Relaxed crystal structures

MgVSi2O6 (P21/c), relaxed in r2SCAN+U:
{"group": "P2_1/c", "cell": {"a": 9.702, "b": 8.95, "c": 5.158, "beta": 107.31}, "sites": [["V", "4e", 0.252, 0.6603, 0.217], ["Mg", "4e", 0.2564, 0.0142, 0.2129], ["Si", "4e", 0.045, 0.3412, 0.3013], ["Si", "4e", 0.5563, 0.8372, 0.2312], ["O", "4e", 0.8707, 0.3464, 0.1959], ["O", "4e", 0.1265, 0.4966, 0.3252], ["O", "4e", 0.1038, 0.2824, 0.6215], ["O", "4e", 0.3814, 0.8453, 0.1342], ["O", "4e", 0.6374, 0.9782, 0.3939], ["O", "4e", 0.6055, 0.6935, 0.4497]]}

MgVSi2O6 (C2/c), relaxed in r2SCAN+U:
{"group": "C2/c", "cell": {"a": 9.509, "b": 8.932, "c": 4.971, "beta": 101.25}, "sites": [["V", "4e", 0, 0.9109, 0.25], ["Mg", "4e", 0, 0.273, 0.25], ["Si", "8f", 0.301, 0.0909, 0.2152], ["O", "8f", 0.1275, 0.0982, 0.1504], ["O", "8f", 0.3819, 0.2309, 0.3699], ["O", "8f", 0.3528, 0.058, 0.917]]}

CaVSiO4 (Pnma), relaxed in r2SCAN:
{"group": "Pbnm", "cell": {"a": 4.881, "b": 11.146, "c": 6.396}, "sites": [["V", "4a", 0, 0, 0], ["Ca", "4c", 0.9818, 0.2756, 0.25], ["Si", "4c", 0.4195, 0.0834, 0.25], ["O", "4c", 0.7518, 0.0812, 0.25], ["O", "4c", 0.2293, 0.4504, 0.25], ["O", "8d", 0.2826, 0.1491, 0.0462]]}

CaY2V2Si3O12 (I41/acd), relaxed in r2SCAN:
{"group": "I4_1/acd", "origin": 2, "cell": {"a": 12.124, "c": 12.184}, "sites": [["V", "16c", 0, 0, 0], ["Ca", "8b", 0, 0.25, 0.125], ["Y", "16e", 0.1209, 0, 0.25], ["Si", "8a", 0, 0.25, 0.375], ["Si", "16e", 0.873, 0, 0.25], ["O", "32g", 0.9591, 0.0515, 0.1603], ["O", "32g", 0.1615, 0.9643, 0.0548], ["O", "32g", 0.0589, 0.1612, 0.9587]]}

MgV2Si4O10F2 (C2/m), relaxed in r2SCAN:
{"group": "C2/m", "cell": {"a": 5.281, "b": 9.208, "c": 9.775, "beta": 102.03}, "sites": [["Mg", "2c", 0, 0, 0.5], ["V", "4h", 0, 0.3301, 0.5], ["Si", "8j", 0.726, 0.1653, 0.2089], ["O", "8j", 0.7934, 0.161, 0.3805], ["O", "8j", 0.9509, 0.2543, 0.1554], ["O", "4i", 0.7111, 0, 0.1513], ["F", "4i", 0.281, 0, 0.391]]}

Ca2MgV4Si8O22F2 (C2/m), relaxed in r2SCAN+U:
{"group": "C2/m", "cell": {"a": 10.003, "b": 18.232, "c": 5.27, "beta": 104.67}, "sites": [["Mg", "2a", 0, 0, 0], ["V", "4h", 0, 0.0892, 0.5], ["V", "4g", 0, 0.1741, 0], ["Ca", "4h", 0, 0.2771, 0.5], ["Si", "8j", 0.2835, 0.0828, 0.2941], ["Si", "8j", 0.2906, 0.1706, 0.8015], ["O", "8j", 0.1166, 0.0825, 0.2117], ["O", "8j", 0.1231, 0.173, 0.7213], ["O", "8j", 0.3664, 0.2467, 0.7904], ["O", "8j", 0.3459, 0.1335, 0.0958], ["O", "8j", 0.3432, 0.1194, 0.5833], ["O", "4i", 0.3418, 0, 0.2958], ["F", "4i", 0.1059, 0, 0.7233]]}

MgV2Si4O10(OH)F (P1), relaxed in r2SCAN+U:
{"group": "P1", "cell": {"a": 5.316, "b": 5.317, "c": 9.538, "alpha": 87.81, "beta": 93.63, "gamma": 120.13}, "sites": [["Mg", "1a", 0.0036, 0.0036, 0.0002], ["V", "1a", 0.3333, 0.6689, 0.0005], ["V", "1a", 0.6689, 0.3332, 0.0003], ["Si", "1a", 0.704, 0, 0.2909], ["Si", "1a", 0.035, 0.6686, 0.291], ["Si", "1a", 0.2971, 1.0016, 0.7077], ["Si", "1a", 0.9664, 0.3327, 0.7076], ["O", "1a", 0.0138, 0.6762, 0.1201], ["O", "1a", 0.6914, 0, 0.12], ["O", "1a", 0.9884, 0.325, 0.8793], ["O", "1a", 0.3097, 1.0022, 0.8794], ["O", "1a", 0.3391, 0.325, 0.1157], ["O", "1a", 0.8638, 0.8216, 0.3492], ["O", "1a", 0.3754, 0.8451, 0.3453], ["O", "1a", 0.8868, 0.3335, 0.3458], ["O", "1a", 0.1305, 0.1729, 0.649], ["O", "1a", 0.6259, 0.1637, 0.6536], ["O", "1a", 0.1216, 0.668, 0.653], ["H", "1a", 0.3565, 0.33, 0.2166], ["F", "1a", 0.6706, 0.6841, 0.8898]]}

SrVSi2O6 (C2/c), relaxed in r2SCAN+U:
{"group": "C2/c", "cell": {"a": 9.975, "b": 9.307, "c": 5.26, "beta": 103.8}, "sites": [["V", "4e", 0, 0.908, 0.25], ["Sr", "4e", 0, 0.3031, 0.25], ["Si", "8f", 0.2851, 0.0908, 0.218], ["O", "8f", 0.1196, 0.0824, 0.1471], ["O", "8f", 0.3563, 0.2424, 0.2958], ["O", "8f", 0.3464, 0.0156, 0.9804]]}

MgV2Si4O10(OH)F (P-1), relaxed in r2SCAN+U:
{"group": "P-1", "cell": {"a": 10.632, "b": 5.318, "c": 9.556, "alpha": 87.53, "beta": 94.06, "gamma": 120.15}, "sites": [["Mg", "1a", 0, 0, 0], ["Mg", "1d", 0.5, 0, 0], ["V", "2i", 0.1667, 0.6695, 0.0024], ["V", "2i", 0.6654, 0.6662, -0.0021], ["Si", "2i", 0.3545, 1.0003, 0.2914], ["Si", "2i", 0.8524, 0.9967, 0.291], ["Si", "2i", 0.0178, 0.6654, 0.2904], ["Si", "2i", 0.52, 0.6691, 0.2923], ["O", "2i", 0.005, 0.6723, 0.1194], ["O", "2i", 0.5091, 0.6784, 0.1211], ["O", "2i", 0.3487, 1.002, 0.1203], ["O", "2i", 0.8436, 0.9954, 0.12], ["O", "2i", 0.4357, 0.8244, 0.3502], ["O", "2i", 0.9374, 0.8271, 0.3491], ["O", "2i", 0.1891, 0.8378, 0.3429], ["O", "2i", 0.6898, 0.8375, 0.348], ["O", "2i", 0.4409, 0.333, 0.3465], ["O", "2i", 0.9436, 0.3309, 0.3455], ["O", "2i", 0.1692, 0.3229, 0.1159], ["H", "2i", 0.1777, 0.326, 0.2167], ["F", "2i", 0.6666, 0.3176, 0.11]]}
